Relaxed structures from a DFT study of an extra F atom in amorphous Mo2C

They can include metastable forms, forms that only their symmetry keeps from distorting, and reference structures, such as a clean host or a free molecule. Many lattices were held, and may come from another functional. Learned potentials proposed many of the starting structures, and made any amorphous part.

A cell of the glass with one added F atom (36 C, 1 F and 72 Mo atoms), relaxed in r2SCAN:
109
Lattice="10.923 0.0618 0.0791 0.0635 11.4683 -0.1022 0.0772 -0.1023 10.7533" pbc="T T T"
Mo 2.796 4.862 0.105
C 8.143 10.015 0.368
Mo 9.403 2.143 0.465
Mo 7.572 6.968 0.472
C 7.063 4.96 0.601
C 1.444 10.561 0.579
Mo 6.6 2.931 0.657
C 3.132 1.873 0.891
Mo 0.058 4.34 1.012
Mo 6.18 9.459 1.299
Mo 7.506 0.405 1.532
Mo 3.572 9.68 1.484
Mo 10.511 11.484 1.462
C 0.291 2.189 1.588
C 4.755 7.812 1.666
Mo 4.795 1.039 1.816
Mo 2.769 7.113 1.803
F 0.823 6.11 1.874
Mo 9.833 7.085 1.899
Mo 5.409 5.744 1.981
C 8.194 2.414 2.108
C 3.368 4.933 2.111
Mo 0.739 9.131 2.057
Mo 2.059 0.565 2.209
Mo 8.453 4.541 2.162
Mo 8.666 9.29 2.306
Mo 1.97 3.286 2.555
C 3.883 11.079 3.036
Mo 4.729 3.469 3.211
C 10.21 10.267 3.224
C 6.815 8.954 3.333
Mo 9.952 2.409 3.374
C 6.641 4.733 3.41
Mo 7.563 6.904 3.454
Mo 6.976 2.323 3.713
C 9.675 5.997 3.744
Mo 4.92 8.029 3.688
Mo 6.024 10.943 3.784
Mo 3.014 5.649 4.049
Mo 0.725 6.977 3.956
Mo 2.662 9.429 3.98
C 1.901 1.862 4.126
Mo 0.57 0.044 4.24
Mo 8.761 11.405 4.325
Mo 0.169 4.392 4.454
Mo 8.283 4.527 4.824
Mo 3.316 0.582 4.9
Mo 10.612 9.186 4.989
Mo 5.539 5.525 5.081
C 7.046 0.86 5.25
C 5.12 3.373 5.219
C 10.061 1.298 5.259
Mo 2.894 3.383 5.405
Mo 7.35 8.768 5.377
C 1.518 8.234 5.628
C 7.256 6.577 5.708
Mo 9.4 6.681 5.803
C 8.864 10.079 5.93
Mo 3.503 7.643 5.997
Mo 4.898 9.973 5.952
Mo 5.375 1.583 6.152
Mo 0.92 1.847 6.197
Mo 8.501 2.222 6.179
C 3.59 5.494 6.238
C 1.015 3.976 6.325
Mo 2.016 10.367 6.307
Mo 1.382 6.093 6.48
Mo 10.218 11.316 6.944
Mo 7.352 11.143 7.049
Mo 7.392 4.843 7.223
Mo 4.773 3.962 7.264
C 6.374 9.3 7.337
Mo 10.209 4.656 7.427
Mo 5.997 7.24 7.41
C 10.511 6.967 7.629
Mo 9.097 8.79 7.564
Mo 0.922 8.56 7.817
Mo 3.177 0.805 7.885
C 8.648 3.381 7.998
C 5.056 1.686 8.221
C 1.292 1.543 8.292
Mo 1.902 3.653 8.295
Mo 4.247 9.374 8.302
Mo 3.305 6.305 8.398
C 2.422 10.254 8.523
Mo 6.985 2.303 8.635
Mo 10.214 2.143 8.652
Mo 8.623 6.649 8.721
C 10.338 9.952 8.671
C 3.835 4.392 9.082
Mo 0.52 6.014 9.383
C 6.561 7.013 9.403
Mo 6.966 9.089 9.411
Mo 0.776 11.204 9.356
Mo 8.758 11.213 9.473
C 0.135 3.855 9.682
Mo 5.877 5.038 9.67
Mo 8.826 4.364 9.934
Mo 5.843 0.184 9.951
Mo 4.299 2.523 9.976
Mo 2.062 8.664 10.17
C 4.979 9.748 10.285
Mo 3.312 11.26 10.329
C 7.573 1.277 10.398
C 2.491 6.677 10.414
Mo 4.708 7.525 10.376
Mo 1.473 2.181 10.508
Mo 9.954 8.841 10.487
C 9.699 6.586 10.588

A cell of the glass after its guest was taken out (36 C and 72 Mo atoms), relaxed in r2SCAN:
108
Lattice="10.923 0.0618 0.0791 0.0635 11.4683 -0.1022 0.0772 -0.1023 10.7533" pbc="T T T"
Mo 2.776 4.867 0.113
C 8.121 10.004 0.376
Mo 9.454 2.194 0.48
Mo 7.553 6.976 0.471
Mo 6.62 2.933 0.646
C 7.058 4.966 0.601
C 1.437 10.546 0.599
C 3.154 1.874 0.919
Mo 0.103 4.404 1.181
Mo 6.179 9.471 1.297
Mo 7.518 0.394 1.535
Mo 3.528 9.66 1.478
Mo 10.51 11.445 1.479
C 0.31 2.114 1.634
Mo 10.103 6.918 1.731
C 4.648 7.805 1.685
Mo 4.802 0.99 1.827
Mo 2.647 7.027 1.784
Mo 5.389 5.768 1.978
Mo 0.739 9.049 2.042
C 8.207 2.409 2.099
Mo 8.457 4.545 2.149
C 3.401 4.908 2.102
Mo 2.043 0.598 2.227
Mo 8.696 9.241 2.287
Mo 1.998 3.319 2.58
C 3.884 11.053 3.046
Mo 4.744 3.471 3.211
C 10.228 10.221 3.224
C 6.823 8.969 3.323
Mo 9.945 2.405 3.393
C 6.647 4.727 3.392
Mo 7.637 6.925 3.408
Mo 6.991 2.309 3.702
C 9.678 6.007 3.669
Mo 4.93 8.038 3.691
Mo 6.035 10.944 3.801
Mo 0.701 6.927 3.918
Mo 2.966 5.641 4.032
Mo 2.648 9.422 3.98
C 1.909 1.866 4.143
Mo 0.568 0.038 4.247
Mo 8.764 11.387 4.294
Mo 0.187 4.411 4.446
Mo 8.293 4.537 4.804
Mo 3.32 0.586 4.902
Mo 5.552 5.545 5.042
Mo 10.615 9.176 5.001
C 5.116 3.384 5.217
C 7.054 0.863 5.254
C 10.055 1.281 5.263
Mo 2.886 3.386 5.419
Mo 7.36 8.753 5.368
C 1.518 8.243 5.62
C 7.264 6.576 5.693
Mo 9.41 6.685 5.769
C 8.864 10.088 5.925
Mo 3.496 7.651 5.971
Mo 4.89 9.964 5.953
Mo 5.384 1.598 6.157
Mo 0.907 1.86 6.207
Mo 8.507 2.214 6.193
C 3.602 5.512 6.211
C 1.008 3.991 6.335
Mo 2.019 10.38 6.308
Mo 1.383 6.103 6.501
Mo 7.332 11.129 7.033
Mo 10.214 11.328 6.959
Mo 7.388 4.84 7.204
Mo 4.76 3.99 7.253
C 6.364 9.281 7.324
Mo 10.194 4.688 7.42
Mo 5.95 7.214 7.405
C 10.509 6.957 7.634
Mo 9.113 8.802 7.558
Mo 0.925 8.554 7.797
Mo 3.165 0.819 7.883
C 8.654 3.398 8.012
C 5.052 1.695 8.223
C 1.297 1.579 8.325
Mo 1.869 3.684 8.32
Mo 4.236 9.382 8.311
Mo 3.304 6.291 8.396
C 2.414 10.272 8.526
Mo 6.981 2.311 8.634
Mo 8.571 6.654 8.639
Mo 10.225 2.173 8.673
C 10.349 9.961 8.678
C 3.83 4.385 9.085
C 6.546 7.011 9.404
Mo 6.965 9.092 9.392
Mo 0.769 11.225 9.391
Mo 0.49 6.04 9.485
Mo 8.765 11.206 9.485
Mo 5.874 5.039 9.672
C 0.156 3.88 9.818
Mo 5.851 0.187 9.958
Mo 4.296 2.522 9.985
Mo 8.85 4.403 9.951
Mo 2.05 8.669 10.155
C 4.974 9.754 10.292
Mo 3.313 11.267 10.338
C 7.605 1.291 10.394
C 2.501 6.685 10.381
Mo 4.704 7.524 10.392
Mo 1.475 2.194 10.549
C 9.573 6.654 10.487
Mo 9.935 8.838 10.478

A cell of the glass (36 C and 72 Mo atoms), relaxed in r2SCAN:
108
Lattice="10.9858 0.2019 0.1606 0.2023 10.9319 -0.0654 0.1575 -0.0646 11.2716" pbc="T T T"
Mo 10.891 1.418 0.151
C 1.889 0.261 0.273
C 6.74 1.654 0.257
Mo 1.28 6.657 0.332
Mo 6.135 8.916 0.382
Mo 0.909 9.521 0.363
Mo 2.979 1.916 0.6
Mo 5.619 6.07 0.945
C 9.699 3.019 0.977
Mo 5.652 3.318 1.041
Mo 0.572 3.822 1.005
Mo 9.147 9.965 1.039
Mo 8.283 4.676 1.081
Mo 8.342 7.367 1.135
C 10.489 7.979 1.159
Mo 3.526 8.073 1.396
Mo 5.431 0.532 1.587
Mo 8.372 1.492 1.576
Mo 3.274 4.761 1.801
C 10.472 0.215 2.022
C 1.353 5.571 2.11
C 4.846 9.53 2.109
C 2.225 2.967 2.245
C 7.589 9.139 2.213
Mo 2.951 10.497 2.162
C 6.664 4.619 2.323
Mo 10.309 6.311 2.549
Mo 1.008 1.325 2.732
C 4.143 6.668 2.812
Mo 0.397 8.903 2.815
Mo 5.991 7.929 2.944
Mo 9.686 3.479 3.179
Mo 3.825 2.232 3.521
C 5.522 0.932 3.628
Mo 6.681 2.771 3.595
Mo 5.071 4.978 3.624
Mo 2.132 6.896 3.622
Mo 7.512 10.781 3.58
C 8.479 1.748 3.704
Mo 1.196 4.144 3.688
Mo 7.746 5.529 3.923
Mo 8.63 8.229 3.881
C 2.55 0.618 4.219
C 10.619 7.526 4.216
Mo 9.866 0.184 4.252
Mo 4.637 10.176 4.328
C 6.936 7.377 4.77
Mo 1.827 9.774 4.765
C 4.978 3.282 4.952
C 3.244 8.401 5.087
C 10.63 3.737 5.152
C 1.683 5.529 5.153
Mo 4.8 7.141 5.17
C 8.668 9.803 5.21
Mo 0.896 1.771 5.331
Mo 10.094 5.804 5.343
Mo 8.723 2.904 5.596
Mo 5.738 1.378 5.767
Mo 3.444 4.576 5.855
Mo 6.64 9.272 5.897
C 8.234 4.983 5.97
Mo 10.383 8.638 6.028
C 10.148 1.118 6.228
Mo 6.327 4.192 6.291
Mo 3.16 0.792 6.376
Mo 1.909 7.122 6.387
Mo 0.913 4.183 6.625
C 2.403 2.752 6.68
Mo 7.584 6.857 6.757
Mo 8.394 0.223 6.87
C 5.572 7.784 7.027
Mo 3.769 9.056 7.108
Mo 0.805 10.462 7.111
Mo 4.075 2.997 7.919
Mo 4.898 5.941 7.889
Mo 5.364 0.086 7.988
Mo 6.962 2.275 8.006
Mo 10.111 2.258 8.017
Mo 10.493 6.783 7.95
Mo 8.762 4.611 8.053
C 3.164 7.239 8.173
Mo 8.589 8.884 8.235
C 10.754 8.956 8.302
C 10.815 4.424 8.555
Mo 1.932 5.652 8.732
Mo 6.171 8.564 8.824
Mo 2.583 0.545 8.937
C 8.546 1.135 8.871
C 0.584 1.04 8.953
Mo 1.73 8.495 9.001
Mo 1.282 3.005 9.474
Mo 10.26 10.79 9.535
C 3.263 2.414 9.749
Mo 6.215 4.421 9.68
Mo 7.558 6.643 9.977
C 5.724 10.346 10.047
C 8.301 4.658 10.139
Mo 5.238 1.671 10.157
Mo 4.311 7.037 10.178
Mo 10.298 5.418 10.332
Mo 10.226 8.047 10.309
Mo 7.656 10.869 10.258
Mo 8.482 2.588 10.427
Mo 3.656 4.376 10.522
C 8.198 8.741 10.494
C 1.431 4.79 10.588
Mo 3.812 9.975 10.589
C 2.65 8.215 10.86

A cell of the glass with one added F atom (36 C, 1 F and 72 Mo atoms), relaxed in r2SCAN:
109
Lattice="10.9858 0.2019 0.1606 0.2023 10.9319 -0.0654 0.1575 -0.0646 11.2716" pbc="T T T"
C 1.87 0.215 0.121
C 6.792 1.737 0.224
Mo 1.255 6.609 0.318
Mo 0.884 9.485 0.331
Mo 6.142 8.879 0.408
Mo 2.896 1.904 0.543
Mo 5.613 6.059 0.924
C 9.67 2.991 0.965
Mo 0.533 3.769 0.995
Mo 9.146 9.941 1.028
Mo 5.573 3.336 1.052
Mo 8.249 4.638 1.079
Mo 8.321 7.365 1.082
C 10.472 7.951 1.107
Mo 5.438 0.58 1.503
Mo 8.37 1.467 1.562
Mo 3.428 8.082 1.565
Mo 3.233 4.794 1.768
C 10.467 0.195 1.986
C 4.835 9.585 1.994
C 1.272 5.514 2.114
Mo 2.926 10.56 2.058
C 2.203 2.957 2.186
C 7.587 9.098 2.209
C 6.617 4.663 2.322
Mo 10.232 6.257 2.471
Mo 0.961 1.306 2.706
Mo 0.393 8.922 2.812
C 4.035 6.731 3.049
Mo 5.923 8.001 2.977
Mo 9.652 3.452 3.178
Mo 3.807 2.266 3.429
Mo 6.697 2.783 3.542
Mo 7.544 10.759 3.521
C 5.59 1.007 3.575
Mo 4.981 4.912 3.587
Mo 1.896 6.776 3.557
C 8.494 1.71 3.691
Mo 1.176 4.041 3.681
Mo 8.653 8.207 3.842
Mo 7.694 5.559 3.932
Mo 4.69 10.363 4.044
C 2.553 0.625 4.158
C 10.622 7.48 4.163
Mo 9.892 0.159 4.307
Mo 1.865 9.772 4.625
C 6.971 7.403 4.778
C 4.985 3.245 4.924
C 10.586 3.688 5.131
C 1.668 5.442 5.144
Mo 5.022 6.896 5.179
C 8.669 9.766 5.184
Mo 0.884 1.71 5.285
Mo 10.071 5.764 5.287
F 3.293 8.32 5.506
Mo 8.635 2.88 5.593
Mo 5.753 1.405 5.777
Mo 3.408 4.472 5.868
Mo 6.682 9.262 5.908
C 8.204 4.985 5.962
Mo 10.387 8.633 5.987
C 10.107 1.109 6.223
C 4.972 10.424 6.152
Mo 3.099 0.764 6.346
Mo 6.287 4.206 6.283
Mo 1.845 6.918 6.466
Mo 0.838 4.119 6.612
C 2.345 2.715 6.678
Mo 8.373 0.191 6.845
Mo 7.549 6.835 6.812
Mo 0.828 10.434 7.041
C 5.574 7.75 7.085
Mo 3.835 9.105 7.516
Mo 4.803 5.898 7.836
Mo 4.056 2.922 7.899
Mo 10.492 6.76 7.897
Mo 10.104 2.215 7.992
Mo 6.979 2.272 7.99
Mo 8.761 4.596 8.02
Mo 5.338 0.084 8.168
C 3.131 7.173 8.241
Mo 8.582 8.861 8.227
C 10.754 8.928 8.249
C 10.789 4.409 8.56
Mo 1.877 5.615 8.748
C 8.549 1.088 8.837
C 0.573 1.004 8.911
Mo 6.172 8.578 8.898
Mo 2.577 0.529 8.986
Mo 1.684 8.449 9.035
Mo 1.262 2.99 9.437
Mo 10.274 10.742 9.502
Mo 6.185 4.446 9.617
C 3.253 2.407 9.732
Mo 7.582 6.617 9.975
C 8.285 4.626 10.129
Mo 5.25 1.739 10.194
Mo 4.229 7.033 10.193
C 5.739 10.375 10.231
Mo 10.269 5.388 10.344
Mo 10.214 8.015 10.275
Mo 7.68 10.9 10.261
Mo 8.569 2.58 10.372
Mo 3.678 4.363 10.477
C 8.188 8.746 10.482
C 1.403 4.729 10.593
Mo 3.815 9.905 10.584
C 2.64 8.165 10.947
Mo 11.035 1.317 11.397

A cell of the glass after its guest was taken out (36 C and 72 Mo atoms), relaxed in r2SCAN:
108
Lattice="10.9858 0.2019 0.1606 0.2023 10.9319 -0.0654 0.1575 -0.0646 11.2716" pbc="T T T"
C 1.879 0.236 0.156
C 6.751 1.678 0.239
Mo 1.284 6.606 0.336
Mo 0.903 9.492 0.35
Mo 6.161 8.884 0.387
Mo 2.914 1.929 0.557
Mo 5.596 6.085 0.94
C 9.675 2.996 0.958
Mo 5.604 3.349 1.037
Mo 0.56 3.778 0.997
Mo 9.163 9.942 1.033
Mo 8.248 4.646 1.074
Mo 8.344 7.35 1.084
C 10.502 7.969 1.157
Mo 3.454 8.134 1.519
Mo 5.427 0.638 1.609
Mo 8.369 1.457 1.563
Mo 3.276 4.726 1.815
C 4.853 9.624 1.944
C 10.694 11.099 1.967
C 1.327 5.5 2.099
Mo 2.926 10.569 2.093
C 2.216 2.946 2.24
C 7.606 9.088 2.201
C 6.619 4.664 2.314
Mo 10.297 6.282 2.501
Mo 0.969 1.31 2.738
C 4.096 6.702 2.883
Mo 0.433 8.879 2.86
Mo 5.937 7.989 2.986
Mo 9.666 3.432 3.161
Mo 3.818 2.259 3.513
Mo 6.683 2.791 3.53
Mo 7.546 10.746 3.539
C 5.587 0.996 3.639
Mo 2.069 6.752 3.605
C 8.487 1.708 3.691
Mo 1.155 4.077 3.694
Mo 5.059 5.059 3.677
Mo 7.75 5.507 3.908
Mo 8.603 8.161 3.877
Mo 4.673 10.258 4.088
C 2.535 0.535 4.19
C 10.601 7.478 4.184
Mo 10.096 11.059 4.23
C 6.843 7.29 4.761
Mo 1.989 9.531 4.754
C 4.986 3.305 4.939
C 10.589 3.677 5.147
Mo 4.52 7.378 5.124
C 1.585 5.497 5.184
C 8.674 9.734 5.194
Mo 0.886 1.695 5.3
Mo 10.086 5.77 5.326
Mo 8.678 2.858 5.58
Mo 5.745 1.416 5.758
Mo 3.412 4.627 5.827
Mo 6.667 9.222 5.863
C 8.221 4.958 5.976
Mo 10.404 8.598 5.995
C 10.109 1.077 6.234
C 5.005 10.482 6.153
Mo 3.085 0.753 6.339
Mo 6.317 4.173 6.309
Mo 1.988 7.137 6.374
C 2.437 2.757 6.526
Mo 0.884 4.108 6.605
Mo 7.502 6.826 6.729
Mo 8.384 0.148 6.867
C 5.489 7.772 6.989
Mo 0.807 10.419 7.054
Mo 3.7 9.054 7.271
Mo 4.815 5.927 7.777
Mo 4.036 2.944 7.868
Mo 10.471 6.735 7.934
Mo 6.947 2.237 7.993
Mo 10.097 2.212 8.008
Mo 8.777 4.578 8.028
Mo 5.298 0.082 8.16
C 3.125 7.181 8.24
Mo 8.588 8.831 8.233
C 10.75 8.911 8.274
C 10.81 4.377 8.56
Mo 1.827 5.63 8.709
Mo 6.145 8.534 8.803
C 0.557 0.992 8.925
C 8.543 1.096 8.861
Mo 2.561 0.537 8.994
Mo 1.698 8.465 9.032
Mo 1.231 2.968 9.503
Mo 10.255 10.733 9.52
Mo 6.178 4.439 9.635
C 3.233 2.433 9.71
Mo 7.575 6.635 9.958
C 8.267 4.64 10.12
C 5.744 10.277 10.122
Mo 5.227 1.727 10.176
Mo 4.264 7.022 10.18
Mo 7.661 10.88 10.248
Mo 10.271 5.372 10.347
Mo 10.245 7.992 10.299
Mo 8.498 2.582 10.405
Mo 3.638 4.384 10.502
C 8.237 8.748 10.495
C 1.408 4.766 10.575
Mo 3.82 9.925 10.589
C 2.654 8.173 10.926
Mo 11.034 1.315 11.412

A cell of the glass after its guest was taken out (36 C and 72 Mo atoms), relaxed in r2SCAN:
108
Lattice="10.9858 0.2019 0.1606 0.2023 10.9319 -0.0654 0.1575 -0.0646 11.2716" pbc="T T T"
C 1.9 0.249 0.238
Mo 10.908 1.409 0.158
C 6.752 1.628 0.279
Mo 1.284 6.622 0.281
Mo 0.92 9.504 0.342
Mo 6.147 8.913 0.388
Mo 2.994 1.891 0.635
C 9.719 3.03 0.942
Mo 5.662 3.291 1.048
Mo 0.623 3.802 0.971
Mo 5.615 6.071 0.976
Mo 8.268 4.675 1.087
Mo 8.344 7.351 1.131
C 10.502 7.951 1.135
Mo 9.155 9.943 1.052
Mo 3.528 8.055 1.395
Mo 5.445 0.523 1.616
Mo 8.399 1.486 1.582
Mo 3.28 4.76 1.815
C 10.484 0.227 1.994
C 1.357 5.568 2.081
C 4.821 9.528 2.111
C 7.58 9.148 2.207
Mo 2.928 10.488 2.17
C 2.225 2.966 2.263
C 6.646 4.594 2.337
Mo 10.319 6.304 2.539
Mo 1.007 1.332 2.764
C 4.139 6.667 2.824
Mo 0.392 8.898 2.785
Mo 5.988 7.952 2.953
Mo 9.691 3.48 3.15
Mo 3.814 2.232 3.546
C 5.516 0.94 3.65
Mo 6.685 2.766 3.606
Mo 5.06 4.98 3.649
Mo 2.093 6.926 3.606
Mo 7.511 10.792 3.593
C 8.483 1.757 3.707
Mo 1.195 4.16 3.682
Mo 7.72 5.543 3.908
Mo 8.644 8.233 3.868
Mo 9.871 0.195 4.237
C 2.542 0.637 4.247
C 10.637 7.523 4.207
Mo 4.621 10.194 4.333
C 6.941 7.381 4.762
Mo 1.817 9.794 4.768
C 4.955 3.287 4.973
C 10.621 3.763 5.117
C 1.74 5.526 5.147
C 3.217 8.397 5.071
Mo 4.787 7.147 5.17
C 8.679 9.803 5.202
Mo 10.049 5.815 5.328
Mo 0.884 1.805 5.36
Mo 8.734 2.931 5.586
Mo 5.738 1.387 5.783
Mo 3.421 4.532 5.92
Mo 6.637 9.259 5.884
C 8.202 4.99 5.953
Mo 10.375 8.637 6.03
C 10.136 1.124 6.216
Mo 6.306 4.199 6.295
Mo 3.133 0.833 6.411
Mo 1.888 7.121 6.383
Mo 0.848 4.243 6.624
Mo 8.381 0.223 6.845
Mo 7.637 6.882 6.756
C 2.31 2.788 6.894
C 5.586 7.79 7.015
Mo 3.771 9.075 7.08
Mo 0.797 10.478 7.117
Mo 4.954 5.962 7.927
Mo 10.507 6.76 7.941
Mo 5.333 0.092 7.981
Mo 6.955 2.26 8.017
Mo 10.068 2.271 7.998
Mo 4.093 2.996 7.999
Mo 8.635 4.615 8.069
C 3.214 7.295 8.132
Mo 8.604 8.888 8.234
C 10.77 8.95 8.3
C 10.661 4.412 8.49
Mo 2.107 5.678 8.702
Mo 6.181 8.578 8.81
C 0.576 1.092 8.928
C 8.54 1.121 8.875
Mo 2.559 0.52 8.976
Mo 1.737 8.481 9
Mo 1.368 3.074 9.205
Mo 10.285 10.809 9.525
Mo 6.215 4.398 9.709
C 3.282 2.379 9.809
Mo 7.541 6.652 9.973
C 5.741 10.33 10.03
Mo 5.243 1.63 10.183
C 8.292 4.666 10.171
Mo 4.365 7.015 10.221
Mo 10.318 5.372 10.295
Mo 10.232 8.032 10.294
Mo 7.675 10.851 10.273
Mo 8.457 2.582 10.442
C 1.438 4.737 10.507
C 8.212 8.724 10.501
Mo 3.657 4.349 10.551
Mo 3.838 9.952 10.625
C 2.667 8.192 10.849

A cell of the glass with one added F atom (36 C, 1 F and 72 Mo atoms), relaxed in r2SCAN:
109
Lattice="11.0357 -0.1371 0.2973 -0.1368 11.0292 0.0836 0.2984 0.0854 11.1319" pbc="T T T"
Mo 2.254 8.815 0.227
Mo 10.732 10.019 0.377
Mo 1.995 0.833 0.48
Mo 1.817 5.7 0.545
Mo 4.39 7.101 0.505
C 10.836 6.099 0.584
Mo 8.254 4.084 0.784
Mo 9.269 0.887 0.98
C 7.542 8.104 1.002
Mo 6.481 0.496 1.387
Mo 0.285 2.861 1.379
C 0.175 0.762 1.69
C 5.461 2.607 1.708
Mo 3.178 3.259 1.824
Mo 5.517 4.744 2.011
C 3.545 5.733 2.013
Mo 3.669 10.296 2.019
C 3.34 1.249 2.058
Mo 10.935 7.396 2.139
Mo 5.859 8.793 2.115
Mo 8.752 9.271 2.222
F 10.008 4.287 2.359
Mo 7.638 6.544 2.494
Mo 0.734 9.84 2.544
C 8.16 0.245 2.628
Mo 2.732 7.705 2.709
C 7.458 4.443 2.78
Mo 7.494 2.385 3.037
Mo 1.627 5.217 3.143
C 1.5 3.195 3.177
Mo 1.716 1.156 3.365
Mo 4.918 1.71 3.455
C 4.144 8.869 3.596
Mo 9.861 0.944 3.714
C 10.179 8.778 3.796
Mo 3.976 5.368 4.144
Mo 9.043 4.908 4.187
Mo 5.759 7.357 4.274
Mo 0.575 7.534 4.383
Mo 7.51 10.163 4.435
C 9.116 2.768 4.521
C 0.087 5.45 4.534
Mo 5.016 10.436 4.536
C 7.453 6.202 4.666
Mo 0.115 3.346 4.781
Mo 3.024 3.049 4.923
Mo 6.291 4.339 4.851
Mo 2.262 9.983 4.852
C 3.36 0.867 5.032
Mo 8.687 7.895 4.973
Mo 7.427 1.611 5.535
Mo 3.502 7.854 5.484
C 9.171 0.238 5.594
Mo 10.719 9.936 5.725
Mo 1.839 5.472 5.963
C 4.609 3.923 6.198
Mo 4.944 1.668 6.331
C 1.565 3.399 6.324
C 6.127 10.842 6.322
C 10.342 7.986 6.437
Mo 8.631 3.563 6.515
Mo 10.254 5.883 6.646
Mo 5.888 8.697 6.621
Mo 1.47 1.288 6.848
Mo 7.436 5.96 6.771
C 1.397 10.243 6.943
Mo 4.763 5.882 7.078
Mo 1.192 8.21 7.134
Mo 8.278 9.918 7.079
Mo 3.76 10.412 7.073
C 2.833 6.887 7.183
C 7.77 7.932 7.161
Mo 9.752 1.31 7.387
Mo 3.171 3.408 7.739
Mo 6.087 3.492 7.852
Mo 11.154 3.767 7.998
Mo 6.561 0.145 8.333
C 9.169 3.005 8.504
Mo 9.435 7.664 8.468
C 5.229 9.462 8.573
C 6.412 5.542 8.679
Mo 2.05 5.712 8.674
Mo 3.684 8.093 8.684
Mo 10.62 10.14 8.721
C 8.739 0.077 8.781
C 2.261 1.698 8.808
C 10.639 5.805 8.806
Mo 8.562 4.927 9.045
Mo 6.568 7.676 8.995
Mo 2.062 10.534 9.145
Mo 4.355 1.264 9.298
C 4.554 3.283 9.506
Mo 0.311 1.774 9.633
Mo 4.466 5.332 9.687
Mo 0.786 7.708 9.849
Mo 8.262 1.801 9.961
C 10.032 8.727 10.205
C 2.976 6.981 10.258
C 6.281 0.902 10.404
Mo 2.521 3.311 10.419
Mo 10.961 4.512 10.534
Mo 8.286 9.806 10.505
Mo 5.375 9.855 10.656
Mo 6.07 2.995 10.927
Mo 6.83 5.781 10.87
C 3.541 10.729 10.853
C 10.037 2.792 11.214
Mo 9.299 6.911 11.17
C 6.717 8.114 11.176

A cell of the glass after its guest was taken out (36 C and 72 Mo atoms), relaxed in r2SCAN:
108
Lattice="11.0357 -0.1371 0.2973 -0.1368 11.0292 0.0836 0.2984 0.0854 11.1319" pbc="T T T"
Mo 2.236 8.821 0.235
Mo 10.715 10.014 0.38
Mo 1.951 0.854 0.518
Mo 4.369 7.091 0.516
Mo 1.781 5.692 0.555
C 10.816 6.096 0.6
Mo 8.258 4.019 0.79
Mo 9.275 0.876 0.983
C 7.538 8.086 0.978
Mo 6.49 0.491 1.404
Mo 0.204 2.912 1.473
C 0.169 0.762 1.733
C 5.457 2.634 1.686
Mo 3.183 3.276 1.811
C 3.349 1.255 2.047
Mo 5.54 4.759 2.017
C 3.527 5.71 2.025
Mo 3.662 10.296 2.018
Mo 5.867 8.787 2.115
Mo 10.827 7.31 2.208
Mo 8.737 9.261 2.214
Mo 7.711 6.53 2.477
Mo 0.723 9.795 2.542
C 8.179 0.223 2.638
Mo 2.714 7.696 2.721
C 7.533 4.44 2.751
Mo 7.569 2.382 3.011
Mo 1.595 5.209 3.142
C 1.538 3.18 3.165
Mo 1.732 1.138 3.36
Mo 4.939 1.717 3.428
C 4.156 8.85 3.585
Mo 9.879 0.917 3.729
C 10.163 8.832 3.828
Mo 9.169 4.932 4.06
Mo 4.004 5.348 4.146
Mo 5.793 7.349 4.279
Mo 0.557 7.532 4.402
Mo 7.496 10.178 4.447
C 9.128 2.789 4.487
Mo 5.003 10.432 4.53
C 0.136 5.448 4.591
Mo 0.122 3.33 4.716
C 7.528 6.19 4.654
Mo 6.367 4.37 4.807
Mo 3.033 3.036 4.923
Mo 2.256 9.981 4.859
C 3.383 0.86 5.006
Mo 8.697 7.899 4.984
Mo 7.432 1.641 5.535
Mo 3.503 7.844 5.468
C 9.163 0.246 5.602
Mo 10.716 9.936 5.753
Mo 1.851 5.449 5.987
C 4.628 3.934 6.161
Mo 4.952 1.672 6.321
C 1.556 3.384 6.314
C 6.127 10.848 6.317
C 10.35 7.97 6.447
Mo 8.646 3.594 6.473
Mo 5.88 8.699 6.608
Mo 10.261 5.864 6.674
Mo 7.433 5.977 6.778
Mo 1.442 1.295 6.869
C 1.403 10.251 6.953
Mo 4.762 5.886 7.059
Mo 1.195 8.218 7.144
Mo 8.264 9.933 7.083
Mo 3.762 10.41 7.077
C 2.828 6.887 7.188
C 7.766 7.946 7.163
Mo 9.75 1.327 7.39
Mo 3.183 3.416 7.726
Mo 6.097 3.516 7.815
Mo 11.157 3.75 8.014
Mo 6.543 0.14 8.336
C 9.103 3.014 8.46
Mo 9.432 7.68 8.465
C 5.218 9.46 8.574
C 6.41 5.544 8.675
Mo 2.032 5.714 8.682
Mo 3.677 8.086 8.689
Mo 10.621 10.148 8.729
C 8.736 0.082 8.78
C 2.264 1.711 8.797
C 10.611 5.793 8.844
Mo 8.551 4.925 9.039
Mo 6.562 7.688 8.999
Mo 2.062 10.544 9.158
Mo 4.354 1.277 9.301
C 4.546 3.292 9.501
Mo 0.314 1.763 9.646
Mo 4.463 5.337 9.678
Mo 8.252 1.795 9.948
Mo 0.784 7.713 9.86
C 10.023 8.732 10.207
C 2.964 6.979 10.269
C 6.272 0.898 10.419
Mo 2.503 3.312 10.406
Mo 8.266 9.812 10.502
Mo 10.944 4.505 10.567
Mo 5.35 9.86 10.666
Mo 6.084 3.007 10.908
Mo 6.812 5.808 10.869
C 3.512 10.753 10.866
Mo 9.293 6.901 11.137
C 10.033 2.768 11.213
C 6.697 8.13 11.174
